Relaxed structures from a DFT study of HCl adsorbed on bare rutile GeO2(110)

They can include metastable forms and reference structures, such as a clean host or a free molecule. Learned potentials proposed many of the starting structures, and made any amorphous part.

A slab (ClGe48HO96), relaxed in r2SCAN+rVV10 with the first 72 atoms held:
146
Lattice="10.6193 0 0 3.3333 10.0826 0 0 0 29" pbc="T T F"
O 6.471 0.84 5
O 8.796 2.521 5
O 11.121 4.201 5
O 2.828 5.881 5
O 5.153 7.562 5
O 7.479 9.242 5
Ge 5.308 0 6.067
Ge 7.633 1.681 6.067
Ge 9.959 3.361 6.067
Ge 12.284 5.041 6.067
Ge 3.99 6.722 6.067
Ge 6.316 8.402 6.067
O 8.778 0.096 6.162
O 4.163 1.584 6.163
O 11.103 1.776 6.162
O 6.489 3.264 6.163
O 2.809 3.457 6.162
O 8.814 4.944 6.163
O 5.135 5.137 6.162
O 11.139 6.625 6.163
O 7.46 6.818 6.162
O 2.846 8.305 6.163
O 9.786 8.498 6.162
O 5.171 9.986 6.163
Ge 10.618 0 6.459
Ge 2.324 1.68 6.459
Ge 4.649 3.361 6.459
Ge 6.975 5.041 6.459
Ge 9.3 6.722 6.459
Ge 11.626 8.402 6.459
O 6.47 0.84 7.44
O 8.796 2.52 7.44
O 11.121 4.2 7.44
O 2.827 5.881 7.44
O 5.153 7.561 7.44
O 7.478 9.242 7.44
O 10.617 0 8.256
O 2.323 1.68 8.256
O 4.649 3.361 8.256
O 6.974 5.041 8.256
O 9.299 6.722 8.256
O 11.625 8.402 8.256
Ge 6.47 0.84 9.282
Ge 8.795 2.52 9.282
Ge 11.121 4.2 9.282
Ge 2.827 5.881 9.282
Ge 5.152 7.561 9.282
Ge 7.478 9.242 9.282
O 8.347 0.692 9.391
O 4.593 0.988 9.39
O 10.672 2.372 9.391
O 6.918 2.668 9.39
O 2.378 4.053 9.391
O 9.244 4.349 9.39
O 4.704 5.733 9.391
O 11.569 6.029 9.39
O 7.029 7.413 9.391
O 3.276 7.71 9.39
O 9.355 9.094 9.391
O 5.601 9.39 9.39
Ge 1.161 0.84 9.512
Ge 3.486 2.52 9.512
Ge 5.811 4.201 9.512
Ge 8.137 5.881 9.512
Ge 10.462 7.562 9.512
Ge 12.788 9.242 9.512
O 10.617 -0.001 10.677
O 2.323 1.68 10.677
O 4.649 3.36 10.677
O 6.974 5.041 10.677
O 9.3 6.721 10.677
O 11.625 8.402 10.677
O 6.471 0.837 11.245
O 5.154 7.559 11.245
O 7.477 9.243 11.249
O 8.81 2.541 11.255
O 11.118 4.205 11.274
O 2.802 5.874 11.255
Ge 5.306 0.005 12.412
Ge 7.642 1.687 12.392
Ge 3.98 6.715 12.392
Ge 6.31 8.405 12.412
O 8.743 0.149 12.517
O 4.202 1.531 12.535
O 11.071 1.819 12.545
O 6.522 3.213 12.527
Ge 9.983 3.374 12.477
O 2.779 3.501 12.545
Ge 12.262 5.021 12.476
O 5.095 5.187 12.517
O 7.425 6.875 12.536
O 2.883 8.257 12.527
O 9.742 8.549 12.536
O 5.208 9.932 12.535
Ge 10.617 0 12.643
Ge 2.322 1.682 12.649
Ge 4.648 3.36 12.643
O 8.845 4.909 12.561
Ge 6.967 5.04 12.611
O 11.163 6.584 12.561
Ge 9.297 6.724 12.631
Ge 11.627 8.409 12.611
O 6.472 0.834 13.665
O 8.777 2.504 13.655
O 11.124 4.196 13.749
O 2.848 5.894 13.655
O 5.157 7.557 13.665
O 7.478 9.241 13.669
O 2.336 1.662 14.489
O 4.659 3.354 14.488
O 6.928 5.053 14.451
O 9.275 6.755 14.52
O 11.628 8.449 14.451
O 3.334 10.07 14.488
Ge 8.781 2.522 15.442
Ge 2.83 5.895 15.442
Ge 6.468 0.834 15.459
Ge 5.158 7.561 15.459
Ge 7.475 9.245 15.459
O 9.214 4.309 15.645
O 11.617 6.045 15.645
O 10.59 2.395 15.706
O 2.383 4.138 15.706
Ge 11.119 4.204 15.748
Ge 8.082 5.828 15.734
Ge 10.529 7.597 15.734
O 8.299 0.741 15.766
O 4.64 0.923 15.776
O 6.944 2.614 15.751
O 4.672 5.794 15.766
O 7.018 7.454 15.765
O 3.319 7.668 15.751
O 9.319 9.117 15.765
O 5.648 9.326 15.776
Ge 1.144 0.862 15.853
Ge 3.47 2.542 15.853
Ge 5.787 4.187 15.867
Ge 12.808 9.26 15.867
O 0.012 -0.001 16.939
O 2.305 1.704 16.916
O 4.644 3.347 16.939
O 6.976 5.047 16.9
O 9.307 6.711 16.931
O 11.619 8.401 16.9
H 9.745 6.105 17.569
Cl 11.024 4.335 17.978

A slab (ClGe48HO96), relaxed in r2SCAN+rVV10 with the first 72 atoms held:
146
Lattice="10.6193 0 0 3.3333 10.0826 0 0 0 29" pbc="T T F"
O 6.471 0.84 5
O 8.796 2.521 5
O 11.121 4.201 5
O 2.828 5.881 5
O 5.153 7.562 5
O 7.479 9.242 5
Ge 5.308 0 6.067
Ge 7.633 1.681 6.067
Ge 9.959 3.361 6.067
Ge 12.284 5.041 6.067
Ge 3.99 6.722 6.067
Ge 6.316 8.402 6.067
O 8.778 0.096 6.162
O 4.163 1.584 6.163
O 11.103 1.776 6.162
O 6.489 3.264 6.163
O 2.809 3.457 6.162
O 8.814 4.944 6.163
O 5.135 5.137 6.162
O 11.139 6.625 6.163
O 7.46 6.818 6.162
O 2.846 8.305 6.163
O 9.786 8.498 6.162
O 5.171 9.986 6.163
Ge 10.618 0 6.459
Ge 2.324 1.68 6.459
Ge 4.649 3.361 6.459
Ge 6.975 5.041 6.459
Ge 9.3 6.722 6.459
Ge 11.626 8.402 6.459
O 6.47 0.84 7.44
O 8.796 2.52 7.44
O 11.121 4.2 7.44
O 2.827 5.881 7.44
O 5.153 7.561 7.44
O 7.478 9.242 7.44
O 10.617 0 8.256
O 2.323 1.68 8.256
O 4.649 3.361 8.256
O 6.974 5.041 8.256
O 9.299 6.722 8.256
O 11.625 8.402 8.256
Ge 6.47 0.84 9.282
Ge 8.795 2.52 9.282
Ge 11.121 4.2 9.282
Ge 2.827 5.881 9.282
Ge 5.152 7.561 9.282
Ge 7.478 9.242 9.282
O 8.347 0.692 9.391
O 4.593 0.988 9.39
O 10.672 2.372 9.391
O 6.918 2.668 9.39
O 2.378 4.053 9.391
O 9.244 4.349 9.39
O 4.704 5.733 9.391
O 11.569 6.029 9.39
O 7.029 7.413 9.391
O 3.276 7.71 9.39
O 9.355 9.094 9.391
O 5.601 9.39 9.39
Ge 1.161 0.84 9.512
Ge 3.486 2.52 9.512
Ge 5.811 4.201 9.512
Ge 8.137 5.881 9.512
Ge 10.462 7.562 9.512
Ge 12.788 9.242 9.512
O 10.617 -0.001 10.677
O 2.323 1.68 10.677
O 4.649 3.36 10.677
O 6.974 5.041 10.677
O 9.3 6.721 10.677
O 11.625 8.402 10.677
O 2.829 5.879 11.244
O 5.152 7.562 11.249
O 7.479 9.24 11.244
O 6.484 0.861 11.255
O 8.792 2.525 11.274
O 11.096 4.194 11.255
Ge 5.316 0.007 12.392
Ge 12.273 5.035 12.392
Ge 3.985 6.725 12.412
Ge 6.313 8.408 12.412
O 8.745 0.139 12.545
O 4.196 1.533 12.526
Ge 7.658 1.694 12.477
O 11.072 1.821 12.545
Ge 9.937 3.341 12.477
O 2.769 3.507 12.517
O 5.1 5.194 12.536
O 11.177 6.577 12.526
O 7.417 6.868 12.536
O 2.883 8.251 12.535
O 9.75 8.552 12.517
O 5.21 9.933 12.535
Ge 10.616 0.001 12.649
Ge 2.322 1.68 12.643
O 6.52 3.229 12.562
Ge 4.641 3.36 12.611
O 8.837 4.903 12.561
Ge 6.972 5.044 12.631
Ge 9.302 6.728 12.611
Ge 11.625 8.403 12.643
O 6.451 0.825 13.655
O 8.798 2.516 13.749
O 11.141 4.214 13.655
O 2.832 5.877 13.665
O 5.153 7.561 13.669
O 7.48 9.237 13.665
O 2.333 1.674 14.488
O 4.602 3.373 14.451
O 6.949 5.076 14.52
O 9.302 6.769 14.45
O 11.627 8.39 14.488
O 3.344 10.064 14.489
Ge 6.455 0.843 15.442
Ge 11.123 4.216 15.442
Ge 2.832 5.881 15.459
Ge 5.149 7.566 15.459
Ge 7.476 9.237 15.459
O 6.888 2.629 15.645
O 9.291 4.365 15.645
O 8.264 0.715 15.706
Ge 8.793 2.524 15.749
O 10.676 2.458 15.706
Ge 5.755 4.149 15.733
Ge 8.204 5.918 15.733
O 4.619 0.934 15.751
O 2.346 4.114 15.766
O 4.693 5.775 15.765
O 11.612 5.988 15.751
O 6.993 7.437 15.765
O 3.322 7.646 15.777
O 9.306 9.144 15.765
O 5.647 9.326 15.777
Ge 1.144 0.863 15.853
Ge 3.461 2.507 15.867
Ge 10.482 7.581 15.867
Ge 12.771 9.265 15.853
O 10.598 0.026 16.916
O 2.318 1.668 16.939
O 4.65 3.368 16.9
O 6.981 5.031 16.931
O 9.292 6.722 16.9
O 11.638 8.403 16.939
H 7.42 4.423 17.566
Cl 8.696 2.658 17.977

A slab (ClGe48HO96), relaxed in r2SCAN+rVV10 with the first 72 atoms held:
146
Lattice="10.6193 0 0 3.3333 10.0826 0 0 0 29" pbc="T T F"
O 6.471 0.84 5
O 8.796 2.521 5
O 11.121 4.201 5
O 2.828 5.881 5
O 5.153 7.562 5
O 7.479 9.242 5
Ge 5.308 0 6.067
Ge 7.633 1.681 6.067
Ge 9.959 3.361 6.067
Ge 12.284 5.041 6.067
Ge 3.99 6.722 6.067
Ge 6.316 8.402 6.067
O 8.778 0.096 6.162
O 4.163 1.584 6.163
O 11.103 1.776 6.162
O 6.489 3.264 6.163
O 2.809 3.457 6.162
O 8.814 4.944 6.163
O 5.135 5.137 6.162
O 11.139 6.625 6.163
O 7.46 6.818 6.162
O 2.846 8.305 6.163
O 9.786 8.498 6.162
O 5.171 9.986 6.163
Ge 10.618 0 6.459
Ge 2.324 1.68 6.459
Ge 4.649 3.361 6.459
Ge 6.975 5.041 6.459
Ge 9.3 6.722 6.459
Ge 11.626 8.402 6.459
O 6.47 0.84 7.44
O 8.796 2.52 7.44
O 11.121 4.2 7.44
O 2.827 5.881 7.44
O 5.153 7.561 7.44
O 7.478 9.242 7.44
O 10.617 0 8.256
O 2.323 1.68 8.256
O 4.649 3.361 8.256
O 6.974 5.041 8.256
O 9.299 6.722 8.256
O 11.625 8.402 8.256
Ge 6.47 0.84 9.282
Ge 8.795 2.52 9.282
Ge 11.121 4.2 9.282
Ge 2.827 5.881 9.282
Ge 5.152 7.561 9.282
Ge 7.478 9.242 9.282
O 8.347 0.692 9.391
O 4.593 0.988 9.39
O 10.672 2.372 9.391
O 6.918 2.668 9.39
O 2.378 4.053 9.391
O 9.244 4.349 9.39
O 4.704 5.733 9.391
O 11.569 6.029 9.39
O 7.029 7.413 9.391
O 3.276 7.71 9.39
O 9.355 9.094 9.391
O 5.601 9.39 9.39
Ge 1.161 0.84 9.512
Ge 3.486 2.52 9.512
Ge 5.811 4.201 9.512
Ge 8.137 5.881 9.512
Ge 10.462 7.562 9.512
Ge 12.788 9.242 9.512
O 10.617 -0.001 10.677
O 2.323 1.68 10.677
O 4.649 3.36 10.677
O 6.974 5.041 10.677
O 9.3 6.721 10.677
O 11.625 8.402 10.677
O 11.119 4.204 11.245
O 2.827 5.881 11.249
O 5.15 7.564 11.245
O 6.473 0.836 11.274
O 8.78 2.5 11.255
O 7.502 9.25 11.255
Ge 9.949 3.353 12.392
Ge 1.666 5.035 12.412
Ge 3.994 6.718 12.412
Ge 6.325 8.409 12.392
Ge 5.328 0.019 12.477
O 4.193 1.54 12.545
Ge 7.607 1.666 12.477
O 11.068 1.828 12.526
O 6.52 3.222 12.546
O 2.769 3.51 12.534
O 8.848 4.892 12.518
O 5.096 5.192 12.534
O 11.182 6.575 12.537
O 7.422 6.866 12.526
O 2.879 8.249 12.537
O 5.21 9.936 12.518
Ge 0.005 0 12.611
O 8.745 0.132 12.561
Ge 2.323 1.681 12.643
Ge 4.649 3.359 12.649
Ge 6.973 5.041 12.643
Ge 9.296 6.715 12.611
Ge 11.627 8.399 12.631
O 9.761 8.54 12.561
O 6.467 0.844 13.749
O 8.814 2.536 13.655
O 11.119 4.206 13.665
O 2.827 5.881 13.669
O 5.148 7.565 13.665
O 7.457 9.229 13.655
O 2.311 1.688 14.489
O 4.634 3.38 14.489
O 6.97 5.055 14.488
O 9.295 6.675 14.451
O 11.649 8.368 14.52
O 3.376 10.072 14.451
Ge 8.809 2.519 15.442
Ge 7.475 9.228 15.442
Ge 11.122 4.207 15.459
Ge 2.829 5.878 15.459
Ge 5.146 7.562 15.459
O 8.376 0.732 15.646
O 9.307 9.079 15.646
Ge 6.472 0.838 15.749
O 4.588 0.903 15.706
O 7.001 2.646 15.706
Ge 10.394 7.526 15.733
Ge 12.842 9.295 15.733
O 10.646 2.427 15.752
O 2.332 4.118 15.777
O 9.291 4.3 15.765
O 4.656 5.798 15.777
O 11.604 6.007 15.765
O 6.985 7.456 15.752
O 3.286 7.669 15.765
O 5.632 9.33 15.765
Ge 1.184 0.854 15.867
Ge 3.501 2.499 15.853
Ge 5.827 4.179 15.853
Ge 8.116 5.863 15.867
O 2.328 1.694 16.939
O 4.666 3.336 16.916
O 6.96 5.041 16.939
O 9.306 6.722 16.9
O 11.616 8.413 16.932
O 13.948 10.076 16.9
H 11.176 9.023 17.566
Cl 6.567 0.705 17.978

A slab (ClGe48HO96), relaxed in r2SCAN+rVV10 with the first 72 atoms held:
146
Lattice="10.6193 0 0 3.3333 10.0826 0 0 0 29" pbc="T T F"
O 6.471 0.84 5
O 8.796 2.521 5
O 11.121 4.201 5
O 2.828 5.881 5
O 5.153 7.562 5
O 7.479 9.242 5
Ge 5.308 0 6.067
Ge 7.633 1.681 6.067
Ge 9.959 3.361 6.067
Ge 12.284 5.041 6.067
Ge 3.99 6.722 6.067
Ge 6.316 8.402 6.067
O 8.778 0.096 6.162
O 4.163 1.584 6.163
O 11.103 1.776 6.162
O 6.489 3.264 6.163
O 2.809 3.457 6.162
O 8.814 4.944 6.163
O 5.135 5.137 6.162
O 11.139 6.625 6.163
O 7.46 6.818 6.162
O 2.846 8.305 6.163
O 9.786 8.498 6.162
O 5.171 9.986 6.163
Ge 10.618 0 6.459
Ge 2.324 1.68 6.459
Ge 4.649 3.361 6.459
Ge 6.975 5.041 6.459
Ge 9.3 6.722 6.459
Ge 11.626 8.402 6.459
O 6.47 0.84 7.44
O 8.796 2.52 7.44
O 11.121 4.2 7.44
O 2.827 5.881 7.44
O 5.153 7.561 7.44
O 7.478 9.242 7.44
O 10.617 0 8.256
O 2.323 1.68 8.256
O 4.649 3.361 8.256
O 6.974 5.041 8.256
O 9.299 6.722 8.256
O 11.625 8.402 8.256
Ge 6.47 0.84 9.282
Ge 8.795 2.52 9.282
Ge 11.121 4.2 9.282
Ge 2.827 5.881 9.282
Ge 5.152 7.561 9.282
Ge 7.478 9.242 9.282
O 8.347 0.692 9.391
O 4.593 0.988 9.39
O 10.672 2.372 9.391
O 6.918 2.668 9.39
O 2.378 4.053 9.391
O 9.244 4.349 9.39
O 4.704 5.733 9.391
O 11.569 6.029 9.39
O 7.029 7.413 9.391
O 3.276 7.71 9.39
O 9.355 9.094 9.391
O 5.601 9.39 9.39
Ge 1.161 0.84 9.512
Ge 3.486 2.52 9.512
Ge 5.811 4.201 9.512
Ge 8.137 5.881 9.512
Ge 10.462 7.562 9.512
Ge 12.788 9.242 9.512
O 10.617 -0.001 10.677
O 2.323 1.68 10.677
O 4.649 3.36 10.677
O 6.974 5.041 10.677
O 9.3 6.721 10.677
O 11.625 8.402 10.677
O 2.825 5.884 11.244
O 5.153 7.561 11.249
O 7.476 9.244 11.244
O 6.494 0.847 11.255
O 8.798 2.516 11.274
O 11.106 4.18 11.255
Ge 5.317 0.006 12.392
Ge 12.274 5.034 12.392
Ge 3.991 6.715 12.412
Ge 6.32 8.398 12.412
O 4.202 1.534 12.517
Ge 7.654 1.699 12.477
O 6.519 3.22 12.545
Ge 9.933 3.346 12.477
O 2.775 3.508 12.526
O 8.846 4.902 12.545
O 5.095 5.19 12.535
O 11.174 6.572 12.517
O 7.422 6.872 12.535
O 2.888 8.255 12.537
O 9.747 8.546 12.526
O 5.205 9.929 12.536
O 8.754 0.137 12.561
Ge 2.33 1.68 12.612
O 11.071 1.812 12.561
Ge 4.649 3.361 12.643
Ge 6.975 5.039 12.649
Ge 9.299 6.721 12.643
Ge 11.622 8.395 12.611
Ge 3.333 10.079 12.631
O 6.449 0.827 13.655
O 8.792 2.524 13.749
O 11.14 4.216 13.655
O 2.825 5.886 13.665
O 5.152 7.562 13.669
O 7.473 9.246 13.665
O 2.369 1.668 14.451
O 4.638 3.367 14.489
O 6.961 5.059 14.489
O 9.296 6.734 14.489
O 11.622 8.354 14.451
O 3.355 10.048 14.52
Ge 6.468 0.825 15.442
Ge 11.136 4.198 15.442
Ge 2.829 5.886 15.459
Ge 5.155 7.558 15.459
Ge 7.472 9.242 15.459
O 8.3 0.676 15.645
O 10.702 2.412 15.645
Ge 1.216 0.892 15.734
Ge 8.798 2.517 15.749
O 6.914 2.582 15.706
O 9.327 4.326 15.706
Ge 12.72 9.206 15.733
O 4.625 0.927 15.766
O 2.353 4.106 15.751
O 4.658 5.798 15.777
O 11.617 5.98 15.766
O 6.982 7.477 15.777
O 3.312 7.686 15.766
O 9.312 9.135 15.751
O 5.612 9.348 15.766
Ge 3.51 2.534 15.868
Ge 5.828 4.178 15.853
Ge 8.153 5.858 15.853
Ge 10.442 7.543 15.868
O 10.61 0.009 16.931
O 2.321 1.674 16.9
O 4.653 3.373 16.939
O 6.992 5.015 16.916
O 9.285 6.721 16.939
O 11.631 8.402 16.9
H 10.17 0.618 17.566
Cl 8.895 2.383 17.977

A slab (ClGe48HO96), relaxed in r2SCAN+rVV10 with the first 72 atoms held:
146
Lattice="10.6193 0 0 3.3333 10.0826 0 0 0 29" pbc="T T F"
O 6.471 0.84 5
O 8.796 2.521 5
O 11.121 4.201 5
O 2.828 5.881 5
O 5.153 7.562 5
O 7.479 9.242 5
Ge 5.308 0 6.067
Ge 7.633 1.681 6.067
Ge 9.959 3.361 6.067
Ge 12.284 5.041 6.067
Ge 3.99 6.722 6.067
Ge 6.316 8.402 6.067
O 8.778 0.096 6.162
O 4.163 1.584 6.163
O 11.103 1.776 6.162
O 6.489 3.264 6.163
O 2.809 3.457 6.162
O 8.814 4.944 6.163
O 5.135 5.137 6.162
O 11.139 6.625 6.163
O 7.46 6.818 6.162
O 2.846 8.305 6.163
O 9.786 8.498 6.162
O 5.171 9.986 6.163
Ge 10.618 0 6.459
Ge 2.324 1.68 6.459
Ge 4.649 3.361 6.459
Ge 6.975 5.041 6.459
Ge 9.3 6.722 6.459
Ge 11.626 8.402 6.459
O 6.47 0.84 7.44
O 8.796 2.52 7.44
O 11.121 4.2 7.44
O 2.827 5.881 7.44
O 5.153 7.561 7.44
O 7.478 9.242 7.44
O 10.617 0 8.256
O 2.323 1.68 8.256
O 4.649 3.361 8.256
O 6.974 5.041 8.256
O 9.299 6.722 8.256
O 11.625 8.402 8.256
Ge 6.47 0.84 9.282
Ge 8.795 2.52 9.282
Ge 11.121 4.2 9.282
Ge 2.827 5.881 9.282
Ge 5.152 7.561 9.282
Ge 7.478 9.242 9.282
O 8.347 0.692 9.391
O 4.593 0.988 9.39
O 10.672 2.372 9.391
O 6.918 2.668 9.39
O 2.378 4.053 9.391
O 9.244 4.349 9.39
O 4.704 5.733 9.391
O 11.569 6.029 9.39
O 7.029 7.413 9.391
O 3.276 7.71 9.39
O 9.355 9.094 9.391
O 5.601 9.39 9.39
Ge 1.161 0.84 9.512
Ge 3.486 2.52 9.512
Ge 5.811 4.201 9.512
Ge 8.137 5.881 9.512
Ge 10.462 7.562 9.512
Ge 12.788 9.242 9.512
O 10.617 -0.001 10.677
O 2.323 1.68 10.677
O 4.649 3.36 10.677
O 6.974 5.041 10.677
O 9.3 6.721 10.677
O 11.625 8.402 10.677
O 11.123 4.199 11.245
O 2.826 5.882 11.249
O 5.154 7.559 11.245
O 6.467 0.844 11.274
O 8.771 2.513 11.255
O 7.492 9.263 11.255
Ge 9.948 3.354 12.392
Ge 12.278 5.045 12.412
Ge 3.988 6.727 12.412
Ge 6.324 8.409 12.392
Ge 5.332 0.014 12.476
O 8.747 0.14 12.545
Ge 7.611 1.661 12.476
O 11.063 1.826 12.517
O 2.774 3.514 12.537
O 8.851 4.896 12.526
O 5.091 5.188 12.537
O 11.177 6.571 12.535
O 7.425 6.871 12.517
O 2.884 8.253 12.535
O 9.753 8.541 12.545
O 5.204 9.935 12.526
Ge 10.616 0 12.643
O 4.194 1.548 12.561
Ge 2.316 1.68 12.611
O 6.512 3.223 12.561
Ge 4.646 3.363 12.631
Ge 6.976 5.048 12.611
Ge 9.3 6.722 12.643
Ge 11.624 8.403 12.649
O 6.473 0.836 13.749
O 8.816 2.534 13.655
O 11.125 4.197 13.665
O 2.827 5.881 13.669
O 5.154 7.556 13.665
O 7.459 9.227 13.655
O 2.277 1.692 14.451
O 4.624 3.395 14.52
O 6.977 5.088 14.451
O 9.302 6.709 14.489
O 11.638 8.384 14.489
O 3.342 10.075 14.489
Ge 8.798 2.535 15.442
Ge 7.463 9.244 15.442
Ge 11.126 4.201 15.459
Ge 2.824 5.885 15.459
Ge 5.151 7.556 15.459
O 4.563 0.948 15.645
O 6.966 2.685 15.645
Ge 6.467 0.844 15.749
O 8.351 0.778 15.706
Ge 3.43 2.468 15.733
Ge 5.879 4.237 15.733
O 9.272 9.117 15.706
O 10.64 2.433 15.765
O 2.368 4.094 15.765
O 9.287 4.307 15.752
O 4.668 5.756 15.765
O 11.616 5.965 15.777
O 6.981 7.463 15.765
O 3.321 7.645 15.777
O 5.627 9.336 15.752
Ge 1.136 0.826 15.867
Ge 8.157 5.9 15.867
Ge 10.446 7.584 15.853
Ge 12.771 9.265 15.853
O 2.325 1.687 16.9
O 4.656 3.35 16.931
O 6.967 5.041 16.9
O 9.313 6.722 16.939
O 11.606 8.428 16.916
O 13.945 10.069 16.939
H 5.095 2.743 17.567
Cl 6.37 0.979 17.977
